Relaxed structures from a DFT study of Al on Hf's site in a stack of amorphous HfO2 between TiN(001) electrodes

They can include metastable forms and reference structures, such as a clean host or a free molecule. Learned potentials proposed many of the starting structures, and made any amorphous part.

A periodic cell (AlHf52N65O106Ti65), relaxed in r2SCAN:
289
Lattice="10.79 0 0 0 10.79 0 -0.3902 -0.1193 27.2244" pbc="T T T"
Ti 2.403 0.719 0.028
N 4.48 1.163 0.048
Ti 8.168 4.071 0.043
Ti 1.624 4.923 0.04
Ti 5.699 5.72 0.018
N 7.774 6.153 0.046
N 1.151 6.94 0.029
Ti 3.244 7.341 0.039
N 0.324 0.316 0.054
Ti 6.537 1.683 0.061
N 8.628 1.993 0.06
Ti 10.696 2.319 0.069
Ti 9.851 6.556 0.075
Ti 7.316 8.141 0.053
Ti 0.76 9.04 0.094
Ti 4.866 9.879 0.069
Ti 9.075 10.776 0.103
N 2.401 0.735 2.122
Ti 4.475 1.15 2.122
N 6.544 1.577 2.131
Ti 8.623 1.989 2.144
N 10.704 2.393 2.115
Ti 2.003 2.8 2.093
N 4.057 3.23 2.084
Ti 6.12 3.635 2.091
N 8.201 4.062 2.117
Ti 10.293 4.477 2.081
N 1.574 4.876 2.102
Ti 3.625 5.305 2.09
N 5.71 5.717 2.088
Ti 7.785 6.138 2.137
N 9.864 6.544 2.133
Ti 1.153 6.943 2.136
N 3.229 7.371 2.108
Ti 5.311 7.794 2.128
N 7.37 8.213 2.115
Ti 9.443 8.612 2.078
N 0.74 9.034 2.147
Ti 2.818 9.449 2.057
N 4.882 9.869 2.134
Ti 6.944 10.308 2.07
N 9.039 10.707 2.142
Ti 0.325 0.331 2.154
N 4.467 1.151 4.244
Ti 6.547 1.553 4.247
N 8.621 1.976 4.243
Ti 10.695 2.39 4.212
N 1.98 2.807 4.221
Ti 4.052 3.229 4.218
N 6.126 3.639 4.211
Ti 8.204 4.051 4.224
N 10.283 4.466 4.218
Ti 1.577 4.877 4.205
N 3.637 5.295 4.221
Ti 5.702 5.714 4.22
N 7.793 6.129 4.231
Ti 9.87 6.546 4.246
N 1.152 6.957 4.226
Ti 3.222 7.384 4.225
N 5.304 7.79 4.215
Ti 7.386 8.219 4.236
N 9.453 8.619 4.241
Ti 0.737 9.043 4.238
N 2.813 9.451 4.237
Ti 4.884 9.86 4.241
N 6.96 10.279 4.234
N 0.322 0.319 4.261
Ti 2.399 0.722 4.26
Ti 9.035 10.689 4.263
N 6.545 1.551 6.349
Ti 8.615 1.976 6.345
Ti 1.957 2.799 6.346
N 4.046 3.217 6.33
Ti 6.129 3.621 6.319
N 8.207 4.038 6.331
Ti 10.296 4.461 6.333
N 5.718 5.708 6.304
Ti 7.802 6.112 6.339
Ti 1.131 6.956 6.312
N 3.228 7.371 6.317
Ti 5.325 7.796 6.302
N 7.392 8.198 6.342
Ti 0.316 0.33 6.37
N 2.383 0.746 6.364
Ti 4.455 1.167 6.387
N 10.686 2.389 6.378
N 1.564 4.878 6.366
Ti 3.644 5.27 6.368
N 9.873 6.532 6.352
Ti 9.471 8.607 6.385
N 0.735 9.037 6.35
Ti 2.802 9.465 6.415
N 4.887 9.866 6.352
Ti 6.963 10.265 6.383
N 9.035 10.686 6.386
Ti 3.234 7.341 8.297
Ti 2.328 0.781 8.428
Ti 6.557 1.532 8.406
Ti 4.054 3.284 8.396
N 6.126 3.619 8.372
Ti 8.197 3.965 8.39
N 10.286 4.454 8.432
Ti 5.716 5.732 8.358
Ti 9.954 6.498 8.431
N 1.163 6.965 8.419
N 5.312 7.789 8.402
Ti 7.388 8.221 8.403
Ti 0.719 9.001 8.403
Ti 4.937 9.798 8.399
N 0.315 0.33 8.547
N 8.583 1.949 8.504
Ti -0.123 2.437 8.542
N 1.952 2.819 8.453
Ti 1.522 4.872 8.506
N 3.64 5.325 8.527
N 7.806 6.095 8.473
N 2.829 9.415 8.544
Ti 9.024 10.697 8.472
N 4.444 1.173 8.55
N 9.491 8.599 8.551
N 6.96 10.235 8.562
O 8.175 4.011 10.444
O 5.735 5.743 10.402
O 10.373 2.271 10.518
O 7.632 8.121 10.478
O 0.751 9.227 10.522
O 2.429 0.577 10.619
O 6.527 1.286 10.585
O 4.075 3.33 10.574
O 1.68 5.155 10.573
Hf 7.7 5.945 10.634
O 9.816 6.469 10.565
O 4.795 10.038 10.636
Hf 4.431 1.403 10.728
Hf 3.776 5.327 10.732
Hf 2.836 9.249 10.681
O 8.997 10.622 10.691
O 3.419 7.371 11.103
Hf 0.296 0.568 11.243
Hf 9.72 8.474 11.162
Hf 8.302 2.193 11.283
Hf 6.776 9.855 11.283
Hf 0.568 5.532 12.192
O 5.708 8.449 12.531
O 8.338 8.98 12.648
O 7.636 6.08 12.674
O 10.515 7.37 12.733
O 1.277 1.343 12.823
O 9.576 1.521 12.826
O 4.149 1.608 12.783
O 7.232 3.023 12.777
O 4.224 5.383 12.798
O 2.644 9.261 12.823
O -0.114 9.887 12.81
O 6.982 0.252 12.956
O 10.008 4.297 12.992
O 1.878 3.968 13.071
Hf 3.966 7.463 13.284
O 1.898 6.576 13.506
Hf 3.781 3.582 13.723
Hf 2.772 0.411 13.797
Hf 7.188 7.738 13.806
Hf 8.97 10.619 13.85
Hf 7.793 4.464 13.917
Hf 0.377 2.828 14.024
Hf 0.821 8.409 14.121
O 5.467 7.135 14.673
O 4.413 10.263 14.746
Hf 6.073 0.702 14.775
O 2.428 2.176 14.863
O 7.338 9.365 15.001
O 4.981 2.323 15.145
O 6.239 4.662 15.109
O 2.948 7.852 15.179
O 1.75 10.082 15.203
O 8.031 1.078 15.25
O 8.166 6.475 15.321
O 9.922 9.517 15.343
O 8.972 3.781 15.397
O -0.111 1.455 15.495
O 3.437 4.513 15.492
O 0.604 4.562 15.466
Hf 2.035 5.973 15.651
O 0.251 7.083 15.656
Hf 9.765 5.475 16.425
Hf 6.207 6.186 16.391
Hf 3.734 9.376 16.498
Hf 3.52 2.591 16.639
O 6.149 -0.055 16.742
Hf 9.083 2.219 16.699
Hf 0.434 10.473 16.725
Hf 7.936 9.658 16.923
O 3.281 0.64 17.098
O 4.817 7.758 17.131
O 9.366 0.296 17.454
O 7.379 2.402 17.675
O 10.202 3.622 17.709
O 7.703 5.272 17.678
O 2.027 6.423 17.683
O 5.017 5.209 17.811
O 7.291 7.877 17.819
O 1.994 9.215 17.792
O 4.944 2.518 18.036
O 2.372 3.619 17.992
O 1.015 1.076 18.11
O 10.356 9.015 18.118
O 10.124 6.431 18.241
Al 0.786 7.631 18.478
O 4.488 9.873 18.524
Hf 5.938 0.831 18.698
Hf 6.412 3.856 18.677
Hf 3.254 5.309 18.931
O 7.54 10.409 18.853
Hf 2.641 0.062 19.079
Hf 0.694 2.869 19.126
Hf 5.44 8.115 19.06
Hf 8.382 6.549 19.352
Hf 9.581 10.331 19.567
O 9.719 1.605 19.737
O 3.874 7.065 19.951
O 6.815 2.145 20.08
O 6.447 6.65 20.083
O 4.449 1.024 20.225
O 4.704 4.253 20.217
O 7.673 4.548 20.192
O 1.191 7.137 20.244
O 8.642 8.518 20.19
O 0.715 10.227 20.214
O 1.996 1.693 20.418
O 2.091 4.414 20.396
O 10.373 3.825 20.561
O 5.95 9.352 20.645
Hf 8.551 2.807 20.84
O 3.056 9.675 20.794
O 9.371 6.296 21.165
Hf 3.463 2.89 21.445
Hf 0.453 5.441 21.412
Hf 5.749 5.421 21.647
Hf 2.759 7.689 21.687
Hf 7.661 9.104 21.84
Hf 4.717 10.47 21.83
O 9.049 10.66 21.822
Hf 1.537 0.065 21.894
O 3.319 1.017 22.588
O 4.166 6.202 22.644
O 6.647 7.286 22.649
O 4.992 3.538 22.69
O 8.421 2.419 22.774
O 1.707 6.281 22.764
O 4.23 8.699 22.802
O 2.253 3.58 22.938
O 1.681 9.152 22.929
O 7.091 4.828 22.99
Hf 8.561 6.225 23.034
O 6.436 10.407 22.974
O 0.522 1.302 23.052
O 10.101 4.864 23.093
O 9 8.229 23.099
Hf 9.415 1.019 23.575
Hf 2.962 5.246 24.239
Hf 5.172 7.572 24.272
Hf 1.734 2.407 24.636
Hf 5.943 3.62 24.564
Hf 2.33 9.275 24.929
O 5.119 5.567 24.976
O 9.247 6.41 25.047
O 3.074 7.26 24.987
O 8.565 10.541 24.967
O 6.118 1.639 25.076
O 10.357 2.329 25.074
O 3.618 3.327 25.095
Hf 9.856 4.339 25.064
O 1.207 4.576 25.137
O 6.939 8.3 25.123
Hf 9.208 8.492 25.107
O 4.544 9.555 25.139
Hf 6.395 10.468 25.066
O 2.119 0.514 25.152
O 7.865 3.912 25.23
O 0.344 8.934 25.224
N 1.611 2.65 27.071
N 5.732 3.571 27.07
N 2.432 9.304 27.125
Ti 3.679 3.105 27.192
N 9.904 4.351 27.186
N 3.245 5.189 27.192
N 4.918 7.662 27.203
N 9.039 8.528 27.215
N 6.564 10.22 27.183

A periodic cell (AlHf52N65O106Ti65), relaxed in r2SCAN:
289
Lattice="10.79 0 0 0 10.79 0 -0.3902 -0.1193 27.2244" pbc="T T T"
Ti 2.403 0.718 0.03
Ti 1.621 4.905 0.046
Ti 5.705 5.707 0.017
N 7.778 6.142 0.047
N 1.154 6.928 0.03
Ti 3.249 7.338 0.04
N 0.328 0.305 0.061
N 4.481 1.156 0.052
Ti 6.538 1.676 0.066
N 8.629 1.981 0.065
Ti 10.7 2.302 0.081
Ti 8.154 4.061 0.053
Ti 9.858 6.543 0.081
Ti 7.328 8.133 0.058
Ti 0.761 9.034 0.092
Ti 4.874 9.878 0.072
Ti 9.079 10.76 0.102
N 2.403 0.729 2.126
Ti 4.476 1.144 2.125
N 6.545 1.573 2.134
Ti 8.624 1.981 2.147
N 10.705 2.386 2.123
Ti 2.004 2.795 2.103
N 4.057 3.225 2.084
Ti 6.12 3.63 2.097
N 8.201 4.056 2.123
Ti 10.294 4.469 2.091
N 1.575 4.87 2.107
Ti 3.626 5.302 2.083
N 5.711 5.713 2.089
Ti 7.786 6.132 2.139
N 9.866 6.539 2.135
Ti 1.158 6.938 2.137
N 3.233 7.366 2.11
Ti 5.315 7.79 2.129
N 7.375 8.208 2.117
Ti 9.448 8.606 2.079
N 0.743 9.027 2.148
Ti 2.822 9.442 2.062
N 4.885 9.864 2.136
Ti 6.947 10.303 2.074
N 9.041 10.7 2.143
Ti 0.328 0.324 2.159
N 4.469 1.15 4.246
Ti 6.548 1.552 4.249
N 8.622 1.974 4.245
Ti 10.696 2.388 4.218
N 1.982 2.806 4.225
Ti 4.053 3.229 4.217
N 6.127 3.639 4.213
Ti 8.205 4.05 4.226
N 10.285 4.465 4.223
Ti 1.58 4.877 4.209
N 3.639 5.294 4.221
Ti 5.703 5.713 4.219
N 7.795 6.128 4.233
Ti 9.873 6.546 4.247
N 1.155 6.955 4.226
Ti 3.225 7.382 4.224
N 5.307 7.789 4.215
Ti 7.389 8.217 4.236
N 9.455 8.618 4.242
Ti 0.739 9.042 4.24
N 2.816 9.45 4.238
Ti 4.886 9.859 4.242
N 6.963 10.278 4.236
N 0.324 0.318 4.265
Ti 2.401 0.721 4.264
Ti 9.037 10.687 4.266
N 6.546 1.555 6.348
Ti 8.615 1.979 6.346
Ti 1.96 2.803 6.346
N 4.048 3.221 6.329
Ti 6.129 3.626 6.318
N 8.208 4.043 6.331
Ti 10.298 4.466 6.334
N 5.719 5.711 6.304
Ti 7.803 6.117 6.34
Ti 1.134 6.96 6.312
N 3.23 7.374 6.316
Ti 5.327 7.798 6.301
N 7.394 8.202 6.341
Ti 0.318 0.332 6.374
N 2.384 0.75 6.366
Ti 4.457 1.172 6.388
N 10.688 2.393 6.38
N 1.566 4.883 6.368
Ti 3.647 5.273 6.372
N 9.875 6.536 6.352
Ti 9.474 8.61 6.385
N 0.737 9.041 6.35
Ti 2.804 9.468 6.413
N 4.889 9.87 6.351
Ti 6.965 10.268 6.384
N 9.037 10.689 6.387
Ti 3.236 7.347 8.295
Ti 2.331 0.79 8.427
Ti 6.558 1.54 8.403
Ti 4.054 3.297 8.397
N 6.127 3.627 8.371
Ti 8.197 3.975 8.387
N 10.287 4.463 8.432
Ti 5.716 5.738 8.359
Ti 9.957 6.505 8.429
N 1.166 6.972 8.419
N 5.314 7.795 8.402
Ti 7.39 8.227 8.4
Ti 0.721 9.003 8.402
Ti 4.94 9.803 8.397
N 4.445 1.18 8.547
N 8.583 1.958 8.504
Ti -0.122 2.45 8.534
N 1.953 2.827 8.454
Ti 1.524 4.881 8.507
N 3.64 5.335 8.53
N 7.809 6.104 8.472
N 9.493 8.606 8.55
N 2.831 9.423 8.54
Ti 9.024 10.705 8.471
N 0.317 0.338 8.558
N 6.96 10.242 8.564
O 8.178 4.031 10.435
O 5.735 5.752 10.405
O 10.37 2.291 10.509
O 7.635 8.132 10.472
O 0.755 9.225 10.514
O 2.435 0.587 10.621
O 6.529 1.302 10.574
O 4.073 3.346 10.568
O 1.679 5.178 10.582
Hf 7.699 5.963 10.628
O 9.83 6.486 10.581
O 4.793 10.051 10.637
Hf 4.439 1.421 10.715
Hf 3.774 5.342 10.736
Hf 2.838 9.259 10.671
O 8.997 10.639 10.686
O 3.424 7.387 11.113
Hf 0.301 0.586 11.211
Hf 9.719 8.492 11.162
Hf 8.298 2.218 11.269
Hf 6.773 9.867 11.272
Hf 0.557 5.575 12.192
O 5.718 8.46 12.531
O 8.326 8.998 12.632
O 7.629 6.096 12.665
O 1.27 1.39 12.796
O 9.571 1.56 12.818
O 4.162 1.66 12.772
O 7.212 3.046 12.756
O 4.22 5.409 12.811
O 10.492 7.404 12.771
O 2.623 9.287 12.813
O -0.121 9.923 12.768
O 6.959 0.268 12.941
O 10.008 4.317 12.953
O 1.88 4.019 13.096
Hf 4.003 7.493 13.283
O 1.875 6.627 13.529
Hf 3.796 3.597 13.736
Hf 2.781 0.467 13.764
Hf 7.209 7.745 13.816
Hf 8.939 10.65 13.8
Hf 7.771 4.482 13.906
Hf 0.362 2.864 13.982
Hf 0.866 8.492 14.076
O 5.497 7.138 14.675
O 4.407 10.293 14.706
Hf 6.064 0.73 14.781
O 2.426 2.211 14.857
O 7.333 9.383 14.992
O 6.261 4.688 15.13
O 1.718 10.161 15.125
O 8.021 1.116 15.205
O 4.969 2.344 15.163
O 3.006 7.901 15.156
O 8.232 6.485 15.297
O 9.901 9.583 15.279
O 8.978 3.781 15.351
O 0.559 4.713 15.424
O -0.111 1.545 15.5
O 3.468 4.527 15.509
Hf 2.1 5.982 15.612
O 0.398 7.317 15.86
Hf 9.704 5.431 16.444
Hf 6.217 6.221 16.441
Hf 3.799 9.413 16.477
Hf 0.401 10.614 16.619
O 6.122 -0.057 16.728
Hf 9 2.253 16.689
Hf 3.496 2.63 16.679
Hf 7.98 9.634 16.898
O 3.272 0.654 17.108
O 4.875 7.821 17.12
O 9.323 0.373 17.42
O 2.09 6.468 17.619
O 1.933 9.217 17.628
O 7.301 2.419 17.653
O 10.166 3.611 17.711
O 7.747 5.255 17.67
Al 0.673 7.72 17.664
O 7.339 7.851 17.767
O 5.034 5.308 17.865
O 10.238 9.075 17.919
O 2.311 3.68 17.964
O 0.998 1.048 18.118
O 4.901 2.548 18.084
O 10.17 6.473 18.165
O 4.468 9.862 18.544
Hf 5.931 0.847 18.692
Hf 6.373 3.907 18.695
O 7.521 10.366 18.826
Hf 2.598 -0.037 19.058
Hf 0.712 2.831 19.116
Hf 3.098 5.442 19.107
Hf 5.543 8.127 19.06
Hf 8.53 6.497 19.426
Hf 9.586 10.304 19.523
O 9.704 1.543 19.76
O 4.066 7.087 20.032
O 6.819 2.148 20.064
O 6.593 6.678 20.111
O 4.706 4.297 20.23
O 7.728 4.537 20.178
O 8.694 8.481 20.191
O 0.708 10.08 20.164
O 4.479 1.035 20.278
O 1.987 1.55 20.398
O 2.138 4.096 20.394
O 1.646 6.536 20.377
O 10.396 3.744 20.569
O 5.976 9.363 20.657
Hf 8.55 2.779 20.845
O 3.058 9.63 20.812
O 9.597 6.221 21.18
Hf 3.523 2.795 21.407
Hf 0.682 5.128 21.608
Hf 5.75 5.475 21.63
Hf 2.78 7.618 21.765
Hf 7.68 9.076 21.844
O 9.09 10.606 21.836
Hf 1.505 0.004 21.859
Hf 4.713 10.434 21.852
O 3.29 0.977 22.606
O 4.989 3.49 22.679
O 4.152 6.165 22.686
O 6.665 7.274 22.675
O 8.384 2.35 22.772
O 4.27 8.668 22.835
O 2.17 3.621 22.888
O 7.106 4.815 22.937
O 1.699 9.116 22.938
O 0.532 1.273 23.036
Hf 8.64 6.164 22.977
O 1.683 6.305 22.971
O 6.456 10.383 22.981
O 10.073 4.702 23.128
O 9.023 8.178 23.087
Hf 9.422 0.983 23.572
Hf 2.947 5.266 24.333
Hf 5.205 7.558 24.305
Hf 5.935 3.602 24.527
Hf 1.722 2.394 24.592
Hf 2.341 9.278 24.936
O 5.146 5.545 24.992
O 9.273 6.373 25.02
O 3.114 7.271 25.042
O 8.578 10.513 24.969
O 6.114 1.631 25.084
O 10.361 2.288 25.079
O 3.603 3.302 25.071
Hf 9.829 4.292 25.1
O 6.959 8.296 25.14
Hf 9.219 8.452 25.093
Hf 6.41 10.464 25.066
O 2.114 0.511 25.166
O 7.844 3.895 25.231
O 1.191 4.522 25.164
O 0.351 8.928 25.227
O 4.559 9.561 25.152
N 1.609 2.639 27.098
N 5.726 3.558 27.085
N 2.437 9.301 27.13
Ti 3.677 3.093 27.192
N 9.899 4.333 27.213
N 3.242 5.181 27.164
N 4.929 7.658 27.208
N 9.048 8.513 27.208
N 6.57 10.214 27.187

A periodic cell (AlHf52N65O106Ti65), relaxed in HSE06:
289
Lattice="10.79 0 0 0 10.79 0 -0.3902 -0.1193 27.2244" pbc="T T T"
Ti 2.382 0.724 0.048
N 5.308 7.793 0.029
N 9.399 8.665 0.008
N 0.324 0.32 0.075
N 4.477 1.159 0.097
Ti 6.546 1.694 0.075
N 8.611 1.999 0.095
Ti 10.687 2.28 0.114
Ti 8.133 4.092 0.068
Ti 1.655 4.907 0.08
Ti 5.655 5.721 0.064
N 7.778 6.163 0.091
Ti 9.87 6.605 0.074
N 1.142 6.944 0.06
Ti 3.227 7.351 0.069
Ti 7.342 8.119 0.08
Ti 0.698 9.085 0.124
Ti 4.896 9.887 0.094
Ti 9.065 10.76 0.131
Ti 2.837 9.443 2.038
N 2.389 0.738 2.132
Ti 4.478 1.118 2.15
N 10.696 2.404 2.116
Ti 1.984 2.807 2.103
N 4.049 3.24 2.092
Ti 6.133 3.596 2.081
N 8.197 4.065 2.122
Ti 10.28 4.512 2.087
N 1.569 4.874 2.111
Ti 3.601 5.341 2.077
N 5.712 5.72 2.103
N 3.225 7.369 2.125
N 7.366 8.213 2.122
Ti 9.451 8.577 2.058
Ti 6.894 10.35 2.057
N 9.039 10.713 2.149
Ti 0.325 0.34 2.191
N 6.545 1.579 2.156
Ti 8.636 2.025 2.169
Ti 7.815 6.112 2.18
N 9.86 6.55 2.154
Ti 1.131 6.923 2.163
Ti 5.316 7.827 2.172
N 0.746 9.037 2.163
N 4.867 9.864 2.155
N 4.463 1.147 4.235
N 8.615 1.97 4.238
Ti 10.696 2.349 4.169
N 1.986 2.803 4.229
Ti 4.062 3.265 4.199
N 6.124 3.635 4.217
Ti 8.178 4.044 4.216
N 10.279 4.468 4.215
Ti 1.612 4.862 4.17
N 3.628 5.293 4.22
Ti 5.656 5.734 4.215
N 7.79 6.136 4.228
N 1.151 6.963 4.223
Ti 3.234 7.374 4.228
N 5.304 7.789 4.207
N 9.449 8.618 4.244
Ti 0.734 9.089 4.21
N 2.813 9.453 4.237
Ti 4.867 9.813 4.247
N 6.953 10.275 4.23
N 0.329 0.32 4.263
Ti 2.379 0.721 4.284
Ti 6.556 1.515 4.289
Ti 9.875 6.58 4.29
Ti 7.364 8.241 4.264
Ti 9.061 10.679 4.291
Ti 0.295 0.326 6.341
N 2.376 0.754 6.349
N 6.551 1.557 6.333
Ti 8.581 2.009 6.312
Ti 1.969 2.783 6.331
N 4.043 3.208 6.306
Ti 6.105 3.592 6.31
N 8.204 4.036 6.329
Ti 10.32 4.497 6.315
N 1.561 4.87 6.347
N 5.717 5.704 6.292
Ti 7.842 6.085 6.305
N 9.87 6.518 6.346
Ti 1.091 6.945 6.272
N 3.224 7.362 6.305
Ti 5.337 7.798 6.255
N 7.4 8.193 6.343
N 0.726 9.038 6.332
N 4.888 9.863 6.344
Ti 4.477 1.186 6.364
N 10.683 2.384 6.368
Ti 3.622 5.222 6.383
Ti 9.489 8.556 6.392
Ti 2.785 9.484 6.433
Ti 6.964 10.294 6.389
N 9.028 10.687 6.378
Ti 3.248 7.333 8.24
N 6.125 3.618 8.336
Ti 5.699 5.746 8.327
Ti 2.297 0.758 8.385
Ti 6.578 1.484 8.36
N 1.948 2.822 8.41
Ti 4.064 3.325 8.372
Ti 8.199 3.951 8.372
N 10.284 4.446 8.403
N 7.803 6.093 8.445
Ti 9.946 6.511 8.386
N 1.16 6.962 8.379
N 5.309 7.79 8.379
Ti 7.344 8.24 8.37
Ti 0.768 8.992 8.386
Ti 4.893 9.758 8.374
Ti 9.068 10.693 8.431
N 0.322 0.321 8.513
N 4.435 1.165 8.521
N 8.584 1.942 8.471
Ti 10.647 2.44 8.536
Ti 1.533 4.852 8.481
N 3.632 5.337 8.513
N 9.495 8.602 8.537
N 2.833 9.401 8.538
N 6.946 10.222 8.553
O 8.169 4.008 10.392
O 5.737 5.748 10.356
O 7.619 8.118 10.441
O 10.374 2.257 10.478
O 4.082 3.335 10.525
O 1.681 5.156 10.548
O 9.797 6.471 10.528
O 0.749 9.238 10.498
O 2.425 0.574 10.593
O 6.528 1.281 10.565
Hf 7.702 5.947 10.61
O 4.794 10.042 10.613
Hf 4.428 1.407 10.685
Hf 3.779 5.332 10.709
Hf 2.837 9.247 10.667
O 8.999 10.618 10.66
O 3.42 7.371 11.134
Hf 9.716 8.473 11.114
Hf 0.296 0.563 11.246
Hf 8.299 2.191 11.259
Hf 6.777 9.856 11.26
Hf 0.588 5.528 12.183
O 5.713 8.45 12.522
O 8.339 8.973 12.616
O 4.129 1.621 12.747
O 7.263 3.047 12.745
O 7.642 6.082 12.654
O 10.549 7.376 12.684
O 1.277 1.335 12.825
O 9.578 1.503 12.785
O 4.225 5.37 12.776
O 2.647 9.268 12.816
O -0.117 9.883 12.788
O 6.983 0.244 12.947
O 10.029 4.3 12.991
O 1.881 3.969 13.061
Hf 3.963 7.457 13.274
O 1.904 6.571 13.509
Hf 3.783 3.577 13.719
Hf 2.787 0.413 13.79
Hf 7.187 7.74 13.787
Hf 8.973 10.609 13.829
Hf 7.803 4.475 13.915
Hf 0.396 2.836 14.029
Hf 0.816 8.414 14.105
O 5.477 7.132 14.662
Hf 6.089 0.688 14.778
O 4.419 10.267 14.752
O 2.436 2.181 14.853
O 7.368 9.361 14.993
O 4.979 2.306 15.123
O 6.246 4.658 15.101
O 8.047 1.081 15.226
O 2.952 7.846 15.174
O 1.764 10.078 15.198
O 8.162 6.462 15.308
O 9.957 9.515 15.314
O 8.976 3.786 15.397
O -0.097 1.465 15.499
O 3.436 4.507 15.488
O 0.611 4.556 15.473
O 0.252 7.069 15.641
Hf 2.034 5.975 15.651
Hf 9.771 5.467 16.429
Hf 6.209 6.18 16.383
Hf 3.724 9.369 16.497
Hf 3.529 2.591 16.636
O 6.18 -0.051 16.741
Hf 9.086 2.214 16.69
Hf 0.445 10.474 16.719
Hf 7.941 9.655 16.933
O 3.283 0.641 17.098
O 4.823 7.756 17.13
O 9.376 0.288 17.441
O 7.391 2.408 17.679
O 10.206 3.61 17.709
O 7.697 5.279 17.683
O 2.023 6.415 17.69
O 5.018 5.209 17.819
O 7.291 7.88 17.83
O 2.002 9.221 17.788
O 4.958 2.515 18.026
O 2.384 3.606 18.006
O 1.021 1.064 18.124
O 10.369 9.015 18.123
O 10.118 6.429 18.242
Al 0.782 7.617 18.49
O 4.497 9.869 18.513
Hf 5.953 0.832 18.698
Hf 6.412 3.857 18.683
Hf 3.255 5.301 18.946
O 7.558 10.413 18.852
Hf 2.651 0.059 19.084
Hf 0.698 2.857 19.134
Hf 5.436 8.109 19.063
Hf 8.379 6.552 19.365
Hf 9.596 10.325 19.578
O 9.728 1.599 19.747
O 3.875 7.058 19.964
O 6.818 2.15 20.076
O 6.448 6.653 20.094
O 4.458 1.009 20.215
O 4.702 4.254 20.234
O 7.669 4.548 20.198
O 8.651 8.518 20.202
O 0.721 10.226 20.236
O 1.192 7.123 20.254
O 2.004 1.689 20.43
O 2.089 4.404 20.411
O 10.374 3.826 20.562
O 5.966 9.356 20.641
Hf 8.557 2.808 20.837
O 3.061 9.672 20.8
O 9.365 6.289 21.183
Hf 0.448 5.437 21.429
Hf 3.457 2.892 21.473
Hf 5.747 5.422 21.667
Hf 2.762 7.691 21.706
Hf 4.728 10.459 21.826
O 9.047 10.651 21.841
Hf 1.555 0.064 21.912
Hf 7.665 9.098 21.855
O 3.338 1.012 22.581
O 4.981 3.561 22.716
O 4.168 6.208 22.668
O 6.652 7.275 22.664
O 8.448 2.416 22.766
O 1.714 6.276 22.771
O 4.252 8.691 22.792
O 2.255 3.569 22.974
O 7.088 4.825 23.012
O 1.713 9.159 22.954
O 6.431 10.388 22.995
O 0.532 1.269 23.097
O 10.105 4.877 23.121
Hf 8.559 6.219 23.054
O 8.992 8.221 23.125
Hf 9.418 1.015 23.591
Hf 2.958 5.248 24.259
Hf 5.161 7.578 24.28
Hf 5.935 3.634 24.596
Hf 1.723 2.417 24.686
O 5.111 5.577 24.997
O 3.074 7.264 25.005
Hf 2.319 9.277 24.983
O 8.556 10.543 24.983
O 6.114 1.648 25.1
O 10.348 2.337 25.099
O 3.613 3.335 25.13
Hf 9.854 4.347 25.108
O 9.243 6.408 25.075
Hf 9.198 8.487 25.132
Hf 6.385 10.473 25.095
O 2.121 0.526 25.199
O 1.204 4.576 25.168
O 6.923 8.298 25.159
O 4.535 9.55 25.161
O 7.858 3.927 25.27
O 0.334 8.95 25.256
N 1.614 2.648 27.088
N 5.723 3.584 27.079
Ti 3.695 3.134 27.221
N 9.9 4.354 27.216
N 3.239 5.196 27.191
N 2.426 9.315 27.15
N 6.568 10.221 27.209
